Relaxed point defects in YTe2Cu (P3m1)

Each is one defect in a periodic cell, named by the atoms that it adds and removes. Nearby atoms may have rearranged, and its site needn't be the most stable one. Unless it was free, the lattice is the bulk crystal's, which may come from another functional.

Y in place of one Te atom (Cu12Te23Y13, charge -3), loosely relaxed in r2SCAN+rVV10:
48
Lattice="8.646 0 -6.8558 -4.323 7.4876 -6.8558 4.323 7.4876 6.8558" pbc="T T T"
Te 2.145 8.725 -8.706
Te 6.513 8.778 -8.712
Te 4.388 4.963 -8.566
Y 0.045 7.499 -6.906
Y 4.367 7.498 -6.925
Y 8.581 7.482 -6.944
Y 6.488 11.264 -6.902
Y 8.65 0.145 -6.697
Y 6.589 3.674 -6.711
Cu 6.563 1.287 -5.081
Cu 8.613 4.907 -5.09
Cu -2.244 8.811 -5.06
Te 4.239 2.462 -4.979
Te -2.107 6.197 -4.98
Te 2.192 6.219 -5.015
Te 6.427 6.297 -4.97
Te 0.08 9.996 -4.98
Te 4.325 9.979 -5.023
Te 8.656 9.972 -5.018
Te 6.442 13.669 -4.972
Cu 2.204 8.696 -4.353
Cu 4.281 12.455 -4.359
Cu 0.05 4.969 -4.329
Cu 4.328 4.955 -4.276
Cu 6.49 8.779 -4.338
Cu 8.661 12.471 -4.33
Y 8.623 2.507 -3.688
Te 8.638 5.002 -1.837
Te 2.146 1.246 -1.708
Te 4.255 4.942 -1.663
Te -0.011 4.951 -1.746
Te 2.157 8.738 -1.745
Te 6.456 8.722 -1.73
Te 10.844 8.752 -1.735
Te 4.334 12.479 -1.746
Te -0.003 12.572 -1.694
Y 8.65 7.458 -0.084
Y 6.489 3.723 -0.037
Y 4.265 7.467 -0.023
Y 6.519 11.22 -0.047
Y 2.151 11.269 -0.037
Y 2.007 3.678 0.141
Te 6.477 6.24 1.813
Te 4.33 9.991 1.818
Te 2.165 6.309 1.899
Cu 2.197 8.795 2.53
Cu 4.326 5.012 2.554
Cu 6.431 8.705 2.565

Y in place of one Te atom (Cu12Te23Y13, charge +2, atomic moments summing to 0.6 μB), loosely relaxed in r2SCAN+rVV10:
48
Lattice="8.646 0 -6.8558 -4.323 7.4876 -6.8558 4.323 7.4876 6.8558" pbc="T T T"
Te 6.464 8.73 -8.739
Te 4.295 5.032 -8.62
Te 2.167 8.742 -8.559
Y 6.466 3.832 -6.962
Y -0.026 7.431 -6.868
Y 6.506 11.204 -6.898
Y 4.373 7.446 -6.823
Cu 8.64 4.833 -5.152
Te 6.53 13.695 -5.065
Te 4.333 2.571 -5.042
Te -2.128 6.202 -4.983
Te 2.18 6.235 -5.013
Te 6.527 6.292 -4.993
Te 0.004 9.966 -4.999
Te 4.326 10.014 -5.022
Te 8.669 9.978 -5.024
Cu -2.314 8.784 -4.933
Cu 2.182 8.726 -4.392
Cu 4.332 12.507 -4.374
Cu 8.675 12.456 -4.351
Cu 0.05 4.958 -4.347
Cu 4.375 5.063 -4.318
Cu 6.486 8.793 -4.349
Cu 5.943 0.936 -4.131
Y 8.571 2.558 -3.488
Te 2.214 1.247 -1.758
Te 0.034 4.995 -1.751
Te 8.659 5.022 -1.814
Te 2.194 8.744 -1.795
Te 6.499 8.734 -1.761
Te -0.012 12.455 -1.773
Te 4.319 12.503 -1.783
Te 4.337 4.98 -1.741
Te 10.875 8.772 -1.694
Y 0.048 7.531 -0.114
Y 4.329 7.489 -0.069
Y 8.653 7.537 -0.05
Y 2.175 11.22 -0.071
Y 6.441 11.241 -0.098
Y 0.078 14.929 -0.097
Y 2.172 3.716 -0.019
Y 6.465 3.828 0.029
Te 2.154 6.258 1.849
Te 4.342 9.964 1.841
Te 6.489 6.272 1.866
Cu 4.326 4.986 2.474
Cu 6.52 8.758 2.505
Cu 2.18 8.736 2.559

Y in place of one Te atom (Cu12Te23Y13, charge +4, atomic moments summing to 0.5 μB), relaxed in r2SCAN+rVV10:
48
Lattice="8.646 0 -6.8558 -4.323 7.4876 -6.8558 4.323 7.4876 6.8558" pbc="T T T"
Y 6.467 10.734 -9.978
Te 4.282 5.046 -8.566
Te 2.25 8.725 -8.538
Y 0.091 7.281 -6.99
Y 6.402 3.773 -6.918
Y 8.52 14.829 -6.939
Y 2.194 11.192 -6.836
Y 4.222 7.401 -6.734
Y 8.698 7.463 -6.737
Y 6.487 11.236 -6.481
Cu -2.163 8.765 -5.707
Te 8.597 2.444 -5.037
Te 6.48 6.23 -4.963
Te -2.181 6.272 -4.96
Te 0.026 9.88 -4.988
Te 4.341 2.479 -4.919
Te 2.152 6.161 -4.928
Te 4.285 9.898 -4.898
Te 8.69 9.941 -4.861
Te 6.463 13.708 -4.868
Cu -0.053 4.957 -4.348
Cu 4.341 4.971 -4.313
Cu 8.59 4.977 -4.282
Cu 6.501 8.716 -4.308
Cu 4.315 12.401 -4.299
Cu 8.654 12.469 -4.296
Cu 6.448 1.199 -4.247
Cu 2.19 8.602 -4.203
Te -0.141 5.129 -1.754
Te 2.145 1.147 -1.654
Te 8.726 4.927 -1.658
Te 4.45 5.005 -1.733
Te 6.522 8.682 -1.714
Te 10.781 8.73 -1.696
Te -0.025 12.274 -1.677
Te 4.304 12.301 -1.727
Te 2.104 8.684 -1.643
Y 2.125 3.865 -0.324
Y 4.376 7.488 -0.016
Y 8.663 7.51 0.047
Y 6.502 11.159 -0.005
Y 2.221 11.142 0.099
Te 2.172 6.129 1.909
Te 6.496 6.207 1.925
Te 4.344 9.93 1.967
Cu 4.402 4.919 2.545
Cu 6.522 8.697 2.524
Cu 2.202 8.642 2.589

Y in place of one Te atom (Cu12Te23Y13, charge -2, atomic moments summing to 0.6 μB), loosely relaxed in r2SCAN+rVV10:
48
Lattice="8.646 0 -6.8558 -4.323 7.4876 -6.8558 4.323 7.4876 6.8558" pbc="T T T"
Te 2.144 8.725 -8.692
Te 6.501 8.767 -8.722
Te 4.39 4.957 -8.564
Y 0.032 7.48 -6.91
Y 4.363 7.478 -6.92
Y 6.493 11.263 -6.905
Y 8.656 0.135 -6.718
Y 6.593 3.685 -6.722
Cu 6.56 1.287 -5.099
Cu 8.63 4.91 -5.082
Te 4.243 2.461 -4.981
Te -2.097 6.187 -4.976
Te 2.192 6.225 -5.013
Te 6.438 6.306 -4.973
Cu -2.25 8.8 -5.042
Te 0.084 9.976 -4.984
Te 4.323 9.978 -5.037
Te 8.644 9.994 -5.017
Te 6.43 13.665 -4.984
Cu 4.277 12.446 -4.356
Cu 0.061 4.962 -4.313
Cu 4.337 4.961 -4.288
Cu 2.213 8.698 -4.341
Cu 6.486 8.786 -4.341
Cu 8.656 12.489 -4.321
Y 8.613 2.51 -3.69
Te 8.64 5.004 -1.837
Te 2.153 1.244 -1.707
Te 4.252 4.945 -1.677
Te 0.002 4.966 -1.727
Te 2.163 8.739 -1.742
Te 6.461 8.73 -1.739
Te 10.823 8.752 -1.713
Te 4.326 12.478 -1.749
Te 0.005 12.564 -1.698
Y -0.039 7.498 -0.085
Y 8.623 7.472 -0.079
Y 6.467 3.738 -0.043
Y 4.282 7.467 -0.033
Y 6.514 11.223 -0.045
Y 2.157 11.258 -0.04
Y 2.032 3.678 0.14
Te 6.47 6.233 1.828
Te 4.324 9.984 1.834
Te 2.174 6.323 1.883
Cu 4.313 4.996 2.548
Cu 6.434 8.702 2.559
Cu 2.175 8.799 2.55

Y in place of one Cu atom (Cu11Te24Y13, charge +2), loosely relaxed in r2SCAN+rVV10:
48
Lattice="8.646 0 -6.8558 -4.323 7.4876 -6.8558 4.323 7.4876 6.8558" pbc="T T T"
Te 4.233 5.09 -8.607
Te 2.267 8.776 -8.617
Te 6.486 8.725 -8.113
Y 0.064 7.446 -7.11
Y 6.345 3.832 -6.963
Y 4.206 7.437 -6.707
Y 6.504 11.347 -6.712
Te 8.548 2.571 -5.209
Te -2.184 6.144 -5.188
Te 0.12 10.032 -5.211
Te 4.306 2.522 -5.014
Te 2.06 6.203 -4.978
Te 6.497 13.821 -4.988
Te 6.469 6.225 -4.933
Te 4.31 10 -4.946
Te 8.67 9.994 -4.935
Cu 4.278 5.016 -4.377
Cu 4.363 12.508 -4.38
Cu 6.446 1.307 -4.324
Cu -0.045 4.923 -4.321
Cu 8.674 5.043 -4.333
Cu 2.2 8.679 -4.325
Cu 6.487 8.743 -4.332
Cu 8.59 12.485 -4.322
Y -2.147 8.768 -4.048
Te 2.162 1.249 -1.812
Te 4.405 5.012 -1.789
Te 8.782 5.011 -1.761
Te -0.102 5.066 -1.758
Te 2.108 8.618 -1.753
Te 6.476 8.737 -1.757
Te 10.756 8.809 -1.787
Te -0.021 12.366 -1.763
Te 4.291 12.412 -1.79
Y 2.165 3.833 -0.266
Y 6.621 3.823 -0.116
Y 4.358 7.475 -0.063
Y 8.636 7.524 -0.065
Y 2.155 11.094 -0.109
Y 6.452 11.21 -0.062
Y 0.1 7.412 0.15
Te 6.516 6.255 1.839
Te 4.303 9.952 1.835
Te 2.239 6.174 1.875
Cu 4.402 4.993 2.527
Cu 2.167 8.68 2.482
Cu 6.486 8.738 2.456
Y 4.25 7.451 6.595

Y in place of one Cu atom (Cu11Te24Y13, charge +1, atomic moments summing to 0.6 μB), loosely relaxed in r2SCAN+rVV10:
48
Lattice="8.646 0 -6.8558 -4.323 7.4876 -6.8558 4.323 7.4876 6.8558" pbc="T T T"
Te 4.237 5.079 -8.603
Te 2.255 8.781 -8.624
Te 6.5 8.729 -8.156
Y 0.066 7.446 -7.086
Y 6.384 3.819 -6.961
Y 4.229 7.45 -6.735
Y 6.497 11.339 -6.735
Te 8.497 2.611 -5.208
Te -2.158 6.1 -5.185
Te 0.133 10.026 -5.177
Te 4.289 2.52 -5.021
Te 2.086 6.201 -4.988
Te 6.461 6.252 -4.952
Te 4.307 10.002 -4.957
Te 8.662 9.99 -4.951
Te 6.495 13.812 -4.976
Cu 4.294 5.013 -4.373
Cu 8.661 5.063 -4.358
Cu 4.363 12.504 -4.379
Cu 6.431 1.313 -4.338
Cu -0.017 4.915 -4.343
Cu 2.211 8.675 -4.33
Cu 6.477 8.755 -4.343
Cu 8.601 12.477 -4.319
Y -2.203 8.748 -4.107
Te 2.165 1.253 -1.796
Te 4.394 5.014 -1.785
Te 8.76 5.011 -1.772
Te -0.082 5.054 -1.774
Te 2.113 8.625 -1.752
Te 6.472 8.732 -1.76
Te 10.766 8.79 -1.79
Te 4.3 12.407 -1.788
Te -0.026 12.4 -1.744
Y 2.157 3.813 -0.178
Y 6.588 3.813 -0.109
Y 4.353 7.471 -0.063
Y 8.641 7.525 -0.067
Y 2.146 11.113 -0.105
Y 6.466 11.203 -0.06
Y 0.092 7.405 0.128
Te 6.518 6.248 1.837
Te 4.308 9.947 1.824
Te 2.243 6.189 1.887
Cu 4.403 4.996 2.543
Cu 2.165 8.691 2.484
Cu 6.479 8.73 2.457
Y 4.274 7.48 6.698

Cu in place of one Te atom (Cu13Te23Y12, charge +1), relaxed in r2SCAN+rVV10:
48
Lattice="8.646 0 -6.8558 -4.323 7.4876 -6.8558 4.323 7.4876 6.8558" pbc="T T T"
Te 2.206 8.752 -8.659
Te 6.411 8.782 -8.655
Te 4.357 4.963 -8.595
Y 6.474 3.738 -6.867
Y 0.005 7.506 -6.94
Y 4.313 7.477 -6.895
Y 6.496 11.235 -6.89
Te 4.346 2.476 -4.991
Te 2.136 6.243 -5.012
Te 6.488 6.223 -5.005
Te -2.153 6.262 -4.998
Te -0.034 10.008 -5.013
Te 4.309 10.002 -5.001
Te 8.649 9.965 -5.017
Te 6.502 13.752 -4.989
Cu 8.655 2.497 -4.842
Cu 6.542 1.287 -4.391
Cu 4.308 4.994 -4.369
Cu 8.646 4.953 -4.376
Cu 2.137 8.74 -4.364
Cu -2.19 8.758 -4.365
Cu -0.001 4.962 -4.311
Cu 6.468 8.741 -4.35
Cu 4.327 12.502 -4.349
Cu 8.656 12.463 -4.348
Te 8.668 4.941 -1.798
Te 4.315 4.989 -1.762
Te 2.144 8.741 -1.763
Te 6.489 8.725 -1.757
Te 4.318 12.486 -1.75
Te 2.138 1.267 -1.732
Te -0.02 4.942 -1.716
Te 10.835 8.752 -1.717
Te -0.005 12.516 -1.73
Y 6.495 3.75 -0.076
Y -0.031 7.486 -0.103
Y 4.321 7.491 -0.072
Y 8.649 7.465 -0.065
Y 2.16 11.231 -0.052
Y 6.482 11.232 -0.062
Y 2.182 3.763 -0.045
Te 2.145 6.225 1.83
Te 6.476 6.237 1.843
Te 4.325 9.964 1.841
Cu 4.318 5.008 2.525
Cu 2.165 8.711 2.543
Cu 6.488 8.719 2.521
Y 4.333 7.49 6.834

Cu in place of one Te atom (Cu13Te23Y12, charge +3), loosely relaxed in r2SCAN+rVV10:
48
Lattice="8.646 0 -6.8558 -4.323 7.4876 -6.8558 4.323 7.4876 6.8558" pbc="T T T"
Te 4.336 5.057 -8.591
Te 2.226 8.643 -8.54
Y 6.471 3.754 -6.96
Y -0.011 7.409 -6.882
Y 2.205 11.227 -6.821
Y 4.232 7.344 -6.684
Y 6.547 11.352 -6.682
Te 8.698 2.475 -5.119
Cu -2.112 8.693 -5.066
Te 4.359 2.508 -4.969
Te 6.541 6.222 -5.028
Te 4.374 9.933 -5.013
Te 8.68 9.946 -5
Te 6.494 13.764 -4.955
Te -2.175 6.191 -4.943
Te 2.151 6.182 -4.933
Te 0.042 9.947 -4.949
Cu 6.532 8.702 -4.377
Cu 6.515 1.286 -4.304
Cu -0.017 4.943 -4.317
Cu 4.371 5.006 -4.329
Cu 8.696 4.98 -4.302
Cu 2.216 8.678 -4.31
Cu 4.368 12.435 -4.326
Cu 8.608 12.438 -4.316
Cu 7.728 3.052 -2.824
Te 4.454 4.993 -1.752
Te 6.512 8.725 -1.768
Te 2.207 1.22 -1.728
Te 0.014 5.043 -1.729
Te 8.771 5.014 -1.682
Te 2.154 8.68 -1.728
Te 10.797 8.726 -1.744
Te -0.035 12.324 -1.728
Te 4.344 12.441 -1.745
Y 2.278 3.769 -0.133
Y 4.408 7.484 -0.043
Y 8.616 7.559 0.002
Y 2.203 11.183 -0.035
Y 6.493 11.181 -0.05
Y 0.206 7.387 0.112
Te 2.243 6.188 1.915
Te 6.523 6.228 1.91
Te 4.353 9.952 1.882
Cu 4.4 4.944 2.537
Cu 2.201 8.692 2.535
Cu 6.535 8.726 2.52
Y 4.327 7.403 6.707

Cu in place of one Te atom (Cu13Te23Y12, charge -1), relaxed in r2SCAN+rVV10:
48
Lattice="8.646 0 -6.8558 -4.323 7.4876 -6.8558 4.323 7.4876 6.8558" pbc="T T T"
Te 6.442 8.767 -8.727
Te 4.369 4.973 -8.569
Te 2.202 8.76 -8.647
Y 6.477 11.229 -6.962
Y 0.006 7.515 -6.911
Y 4.36 7.502 -6.926
Y 8.585 7.484 -6.941
Y 6.553 3.791 -6.78
Y -4.22 7.534 -6.802
Te 4.351 2.488 -4.994
Cu 8.651 2.483 -5.003
Te -2.075 6.155 -4.988
Te 2.185 6.256 -5.023
Te 6.421 6.329 -4.969
Te -0.004 9.972 -4.976
Te 4.309 10.036 -5.024
Te 8.657 9.991 -5.021
Te 6.52 13.755 -5.005
Cu -2.339 8.73 -4.666
Cu 8.521 4.819 -4.616
Cu 6.546 1.297 -4.373
Cu 4.342 12.528 -4.369
Cu 0.087 4.928 -4.312
Cu 4.323 4.984 -4.27
Cu 2.167 8.748 -4.347
Cu 6.472 8.817 -4.334
Cu 8.681 12.484 -4.324
Te 2.178 1.27 -1.751
Te 8.629 4.967 -1.843
Te 4.339 12.496 -1.755
Te 4.197 4.934 -1.666
Te 0.012 4.957 -1.726
Te 2.151 8.719 -1.741
Te 6.463 8.722 -1.729
Te 10.883 8.785 -1.665
Te 0.02 12.525 -1.725
Y 6.462 3.763 -0.082
Y 8.668 7.467 -0.081
Y 2.17 11.241 -0.055
Y 4.283 7.452 -0.034
Y 6.5 11.239 -0.046
Y 2.002 3.643 0.165
Te 6.475 6.236 1.839
Te 4.346 9.941 1.846
Te 2.098 6.251 1.891
Cu 4.292 5.008 2.512
Cu 6.518 8.714 2.515
Cu 2.171 8.732 2.591

Cu in place of one Te atom (Cu13Te23Y12, charge -3), loosely relaxed in r2SCAN+rVV10:
48
Lattice="8.646 0 -6.8558 -4.323 7.4876 -6.8558 4.323 7.4876 6.8558" pbc="T T T"
Te 2.167 8.744 -8.719
Te 6.462 8.759 -8.72
Te 4.405 4.925 -8.539
Y 4.345 7.493 -6.979
Y 6.465 11.25 -6.959
Y -0.012 7.548 -6.924
Y 8.585 7.458 -6.921
Y 8.661 0.155 -6.671
Y 6.62 3.655 -6.654
Te 4.252 2.469 -4.967
Cu 8.65 2.493 -5.045
Te -2.089 6.193 -4.966
Te 2.178 6.254 -5.045
Te 6.418 6.311 -4.978
Te 0.079 10.001 -4.978
Te 4.315 9.967 -5.047
Te 8.63 9.994 -5.038
Te 6.453 13.641 -4.976
Cu 6.609 1.301 -4.732
Cu 8.612 4.845 -4.712
Cu -2.287 8.807 -4.717
Cu 0.076 4.963 -4.288
Cu 4.309 4.973 -4.274
Cu 2.199 8.715 -4.313
Cu 6.483 8.79 -4.32
Cu 4.293 12.431 -4.336
Cu 8.682 12.479 -4.291
Te 8.643 4.991 -1.844
Te 2.13 1.254 -1.722
Te -0.005 4.95 -1.711
Te 4.224 4.96 -1.669
Te 2.153 8.726 -1.716
Te 6.484 8.726 -1.714
Te 10.852 8.773 -1.717
Te 4.326 12.484 -1.725
Te 0.013 12.562 -1.682
Y 6.479 3.731 -0.113
Y 8.707 7.477 -0.054
Y 4.302 7.461 -0.013
Y 6.524 11.219 -0.019
Y 2.151 11.27 -0.025
Y 2.017 3.659 0.197
Te 6.491 6.23 1.823
Te 4.31 9.988 1.834
Te 2.157 6.316 1.885
Cu 6.432 8.71 2.549
Cu 4.308 5.027 2.556
Cu 2.154 8.795 2.568

Cu in place of one Te atom (Cu13Te23Y12, charge +2, atomic moments summing to 0.4 μB), relaxed in r2SCAN+rVV10:
48
Lattice="8.646 0 -6.8558 -4.323 7.4876 -6.8558 4.323 7.4876 6.8558" pbc="T T T"
Te 4.344 5.072 -8.58
Te 2.232 8.63 -8.535
Y 6.479 3.757 -6.951
Y 0.016 7.419 -6.867
Y 2.207 11.216 -6.822
Y 6.541 11.16 -6.75
Y 4.39 7.448 -6.746
Te 8.697 2.449 -5.115
Te 4.367 2.493 -4.967
Te -2.157 6.186 -4.953
Te 2.203 6.218 -4.978
Te 6.544 6.195 -4.952
Cu -2.106 8.686 -5.039
Te 0.03 9.968 -4.958
Te 6.502 13.705 -5.004
Te 4.344 9.956 -4.936
Te 8.706 9.96 -4.94
Cu 6.533 8.708 -4.364
Cu 6.521 1.239 -4.303
Cu 8.704 4.947 -4.296
Cu 0.034 4.975 -4.326
Cu 4.367 4.99 -4.334
Cu 2.193 8.694 -4.314
Cu 8.627 12.448 -4.313
Cu 4.354 12.459 -4.324
Cu 7.791 3 -2.796
Te 6.515 8.732 -1.752
Te 2.192 1.221 -1.727
Te 0.008 5.045 -1.734
Te 4.442 4.987 -1.742
Te 8.767 5 -1.672
Te 2.121 8.693 -1.723
Te 10.808 8.724 -1.726
Te -0.039 12.32 -1.74
Te 4.348 12.456 -1.733
Y 2.244 3.795 -0.125
Y -0.009 14.849 -0.139
Y 0.04 7.47 0.045
Y 4.355 7.489 -0.042
Y 8.644 7.533 0.015
Y 2.2 11.181 -0.047
Y 6.515 11.222 -0.041
Te 2.183 6.224 1.865
Te 6.503 6.227 1.893
Te 4.362 9.973 1.873
Cu 4.348 4.976 2.52
Cu 2.222 8.701 2.544
Cu 6.53 8.724 2.519

Cu in place of one Te atom (Cu13Te23Y12, charge -2, atomic moments summing to 0.6 μB), relaxed in r2SCAN+rVV10:
48
Lattice="8.646 0 -6.8558 -4.323 7.4876 -6.8558 4.323 7.4876 6.8558" pbc="T T T"
Y 4.372 7.6 -13.577
Te 2.189 8.746 -8.699
Te 6.456 8.768 -8.725
Te 4.383 4.946 -8.551
Y 4.352 7.496 -6.957
Y 6.47 11.241 -6.959
Y 0.003 7.53 -6.923
Y 8.581 7.475 -6.929
Y 6.586 3.712 -6.71
Te 4.3 2.469 -4.979
Cu 8.663 2.502 -5.028
Te -2.08 6.182 -4.972
Te 2.182 6.254 -5.033
Te 6.418 6.317 -4.974
Te 0.044 9.984 -4.978
Te 4.315 10.004 -5.036
Te 8.637 9.996 -5.024
Te 6.483 13.698 -4.985
Cu 8.568 4.848 -4.68
Cu -2.304 8.778 -4.699
Cu 6.598 1.307 -4.576
Cu 0.079 4.943 -4.302
Cu 4.315 4.972 -4.278
Cu 2.188 8.733 -4.334
Cu 6.476 8.798 -4.321
Cu 4.32 12.482 -4.348
Cu 8.683 12.486 -4.305
Te 8.642 4.976 -1.844
Te 2.147 1.263 -1.734
Te -0.002 4.95 -1.717
Te 4.214 4.952 -1.673
Te 2.15 8.726 -1.732
Te 6.473 8.728 -1.715
Te 10.851 8.769 -1.69
Te 0.013 12.547 -1.697
Te 4.335 12.482 -1.737
Y 6.473 3.742 -0.105
Y 8.675 7.46 -0.064
Y 4.29 7.455 -0.021
Y 6.514 11.227 -0.029
Y 2.157 11.259 -0.033
Y 2.017 3.658 0.179
Te 6.478 6.223 1.835
Te 4.331 9.96 1.844
Te 2.126 6.287 1.89
Cu 4.294 5.013 2.542
Cu 6.476 8.702 2.532
Cu 2.161 8.767 2.575

Cu in place of one Te atom (Cu13Te23Y12, charge -4, atomic moments summing to 0.6 μB), relaxed in r2SCAN+rVV10:
48
Lattice="8.646 0 -6.8558 -4.323 7.4876 -6.8558 4.323 7.4876 6.8558" pbc="T T T"
Te 2.181 8.751 -8.695
Te 6.466 8.774 -8.698
Te 4.402 4.941 -8.548
Y 4.361 7.495 -6.963
Y 2.215 3.731 -6.876
Y 8.585 7.453 -6.932
Y -0.008 7.563 -6.916
Y 6.468 11.263 -6.935
Y 8.652 0.194 -6.682
Y 6.648 3.634 -6.671
Cu 8.652 2.495 -5.114
Te 4.266 2.464 -4.98
Te -2.099 6.217 -4.964
Te 2.184 6.247 -5.044
Te 6.438 6.297 -4.974
Te 0.069 9.999 -4.967
Te 4.316 9.965 -5.031
Te 8.63 9.988 -5.033
Te 6.455 13.668 -4.97
Cu 6.623 1.313 -4.71
Cu 8.613 4.827 -4.688
Cu -2.292 8.823 -4.7
Cu 0.063 4.97 -4.318
Cu 4.314 4.968 -4.279
Cu 2.193 8.712 -4.311
Cu 6.481 8.775 -4.317
Cu 4.313 12.436 -4.337
Cu 8.678 12.476 -4.31
Te 8.639 4.967 -1.823
Te 2.142 1.248 -1.743
Te 0.001 4.974 -1.741
Te 4.227 4.958 -1.669
Te 2.17 8.736 -1.708
Te 6.469 8.716 -1.707
Te 10.813 8.756 -1.732
Te 4.33 12.484 -1.719
Te 0.009 12.567 -1.687
Y 6.467 3.721 -0.087
Y 8.701 7.45 -0.061
Y 4.287 7.438 0.004
Y 2.143 11.292 -0.014
Y 1.986 3.646 0.184
Te 6.495 6.227 1.84
Te 4.311 9.985 1.829
Te 2.134 6.304 1.889
Cu 4.302 5.03 2.545
Cu 6.442 8.716 2.533
Cu 2.158 8.786 2.553

Cu in place of one Y atom (Cu13Te24Y11, charge -2), relaxed in r2SCAN+rVV10:
48
Lattice="8.646 0 -6.8558 -4.323 7.4876 -6.8558 4.323 7.4876 6.8558" pbc="T T T"
Te 4.341 4.992 -8.573
Te 2.144 8.715 -8.572
Te 6.474 8.752 -8.572
Y 6.536 3.707 -6.884
Y -0.066 7.467 -6.883
Y 4.325 7.487 -6.873
Y 6.495 11.293 -6.888
Te 8.648 2.434 -5.076
Te -2.213 6.272 -5.068
Te 6.534 13.755 -5.075
Te 4.338 2.505 -5.004
Te 2.149 6.234 -4.985
Te 6.496 6.227 -4.987
Te 0.001 9.97 -5.003
Te 4.325 9.995 -4.988
Te 8.624 9.992 -5.007
Cu 8.661 4.878 -4.363
Cu -0.096 5.043 -4.358
Cu 4.419 12.534 -4.367
Cu 6.481 1.25 -4.32
Cu 4.325 4.999 -4.321
Cu -2.142 8.739 -4.318
Cu 2.178 8.729 -4.324
Cu 6.482 8.719 -4.321
Cu 8.65 12.466 -4.321
Te 10.784 8.757 -1.753
Te 2.16 1.249 -1.738
Te 0.01 5.011 -1.742
Te 4.307 4.996 -1.715
Te 8.628 4.987 -1.745
Te 2.174 8.747 -1.717
Te 6.488 8.721 -1.715
Te -0.005 12.476 -1.735
Te 4.337 12.472 -1.748
Y 2.12 3.7 -0.018
Y 6.476 3.738 -0.034
Y -0.003 7.5 -0.035
Y 4.33 7.486 -0.001
Y 8.706 7.468 -0.016
Y 6.499 11.23 -0.038
Y 2.149 11.297 -0.016
Te 2.151 6.237 1.861
Te 6.494 6.238 1.867
Te 4.323 9.998 1.86
Cu 4.327 4.978 2.546
Cu 2.149 8.746 2.523
Cu 6.503 8.75 2.54
Cu 4.3 7.495 5.344

One interstitial Cu atom (Cu25Te48Y24, charge +1), relaxed in r2SCAN+rVV10:
97
Lattice="-12.969 -7.4876 0 0 -14.9753 0 -8.646 0 13.7116" pbc="T T T"
Te -12.971 -19.968 1.861
Te -10.808 -16.218 1.858
Te -6.489 -16.219 1.86
Te -12.969 -12.476 1.867
Te -8.649 -12.486 1.856
Te -4.323 -12.477 1.878
Te -10.809 -8.731 1.858
Te -6.482 -8.733 1.86
Te -2.169 -8.726 1.855
Te -8.647 -4.991 1.857
Te -4.324 -4.988 1.859
Te -2.155 -1.245 1.855
Cu -12.976 -17.465 2.495
Cu -8.65 -17.469 2.509
Cu -10.812 -13.724 2.524
Cu -6.489 -13.722 2.526
Cu -2.163 -13.727 2.526
Cu -12.968 -9.979 2.524
Cu -8.649 -9.983 2.493
Cu -4.324 -9.977 2.524
Cu -10.81 -6.234 2.509
Cu -6.489 -6.236 2.509
Cu -2.164 -6.232 2.524
Cu -4.325 -2.488 2.495
Te -15.095 -21.217 5.128
Te -8.643 -17.493 5.113
Te -13.02 -17.447 5.096
Te -10.791 -13.764 5.125
Te -6.496 -13.766 5.127
Te -15.16 -13.73 5.125
Te -8.645 -10.059 5.094
Te -12.947 -9.966 5.125
Te -4.338 -9.964 5.125
Te -10.789 -6.244 5.115
Te -6.492 -6.24 5.117
Te -4.262 -2.47 5.095
Cu -8.642 -4.998 5.818
Y -15.155 -18.717 6.814
Y -12.986 -14.961 6.815
Y -4.303 -14.96 6.815
Y -10.816 -11.263 6.817
Y -6.473 -11.262 6.813
Y -15.103 -11.232 6.816
Y -10.957 -18.636 6.859
Y -8.645 -14.979 6.853
Y -8.648 -7.672 6.855
Y -12.968 -7.493 6.851
Y -4.323 -7.492 6.852
Y -6.331 -3.656 6.857
Te -8.644 -4.991 8.609
Te -17.292 -19.963 8.724
Te -15.128 -16.22 8.724
Te -10.816 -16.203 8.738
Te -17.273 -12.477 8.741
Te -12.969 -12.478 8.728
Te -8.644 -12.474 8.724
Te -10.822 -8.75 8.743
Te -6.473 -8.753 8.739
Te -15.132 -8.733 8.724
Te -12.991 -4.99 8.737
Te -6.476 -1.225 8.743
Cu -17.278 -17.474 9.39
Cu -12.97 -17.466 9.396
Cu -15.12 -13.731 9.393
Cu -10.805 -13.706 9.392
Cu -6.484 -13.705 9.392
Cu -17.293 -9.978 9.394
Cu -12.988 -9.988 9.394
Cu -8.649 -9.978 9.394
Cu -15.148 -6.243 9.388
Cu -10.802 -6.229 9.357
Cu -6.497 -6.234 9.36
Cu -8.649 -2.503 9.359
Te -19.445 -21.217 11.98
Te -17.288 -17.484 11.978
Te -12.963 -17.47 11.984
Te -19.465 -13.73 11.953
Te -15.121 -13.733 11.981
Te -10.807 -13.729 11.98
Te -17.286 -9.995 11.981
Te -12.968 -9.993 11.983
Te -8.648 -9.989 11.981
Te -15.132 -6.241 11.976
Te -10.792 -6.238 11.951
Te -8.638 -2.515 11.952
Y -19.455 -18.722 13.674
Y -15.126 -18.721 13.674
Y -17.295 -14.978 13.659
Y -12.965 -14.974 13.683
Y -8.644 -14.986 13.662
Y -19.455 -11.241 13.671
Y -15.125 -11.241 13.683
Y -10.811 -11.237 13.682
Y -17.287 -7.496 13.672
Y -12.962 -7.486 13.66
Y -8.648 -7.487 13.672
Y -10.798 -3.75 13.67
